Relaxed structures: PdSe2 on MoSSe

In the stack, the two sheets are strained by up to about 3% to share a cell.

The stack (Mo15Pd8S15Se31), relaxed in r2SCAN+rVV10:
69
Lattice="11.6888 0 0 -0.2245 11.4864 0 0 0 22.0898" pbc="T T F"
S 6.754 0.255 6.995
S 3.62 1.021 6.989
S 0.482 1.789 6.986
S 9.043 2.553 6.996
S 5.912 3.321 6.989
S 2.775 4.09 6.989
S 11.335 4.853 6.998
S 8.207 5.614 6.993
S 5.071 6.384 6.991
S 1.941 7.147 6.999
S 10.505 7.905 6.993
S 7.365 8.68 6.986
S 4.236 9.44 6.996
S 1.108 10.203 6.991
S 9.657 10.977 6.986
Mo 8.553 0.765 8.527
Mo 5.423 1.534 8.52
Mo 2.284 2.303 8.514
Mo 10.842 3.065 8.524
Mo 7.71 3.829 8.523
Mo 4.576 4.597 8.518
Mo 1.446 5.36 8.529
Mo 10.004 6.125 8.531
Mo 6.875 6.893 8.517
Mo 3.742 7.659 8.529
Mo 0.611 8.424 8.529
Mo 9.17 9.187 8.51
Mo 6.035 9.956 8.525
Mo 2.903 10.718 8.522
Mo 11.459 11.481 8.513
Se 6.751 0.255 10.235
Se 3.616 1.029 10.204
Se 0.483 1.775 10.209
Se 9.043 2.554 10.231
Se 5.903 3.326 10.219
Se 2.78 4.082 10.233
Se 11.336 4.849 10.239
Se 8.196 5.614 10.23
Se 5.081 6.381 10.221
Se 1.94 7.146 10.231
Se 10.495 7.916 10.229
Se 7.379 8.68 10.21
Se 4.235 9.446 10.238
Se 1.102 10.215 10.232
Se 9.662 10.963 10.217
Se 3.916 0.801 13.628
Se 9.761 0.82 13.603
Se 0.955 2.426 13.604
Se 6.807 2.404 13.599
Se 3.801 6.551 13.595
Se 9.651 6.556 13.588
Se 0.842 8.159 13.572
Se 6.677 8.157 13.599
Pd 0.313 0.169 14.313
Pd 6.16 0.16 14.326
Pd 3.182 3.046 14.32
Pd 9.027 3.05 14.323
Pd 0.201 5.913 14.311
Pd 6.045 5.908 14.315
Pd 3.064 8.787 14.313
Pd 8.911 8.789 14.309
Se 5.399 3.673 15.068
Se 11.239 3.683 15.086
Se 2.432 5.269 15.064
Se 8.279 5.273 15.059
Se 5.277 9.414 15.086
Se 11.128 9.416 15.062
Se 2.313 11.002 15.081
Se 8.169 11.007 15.063
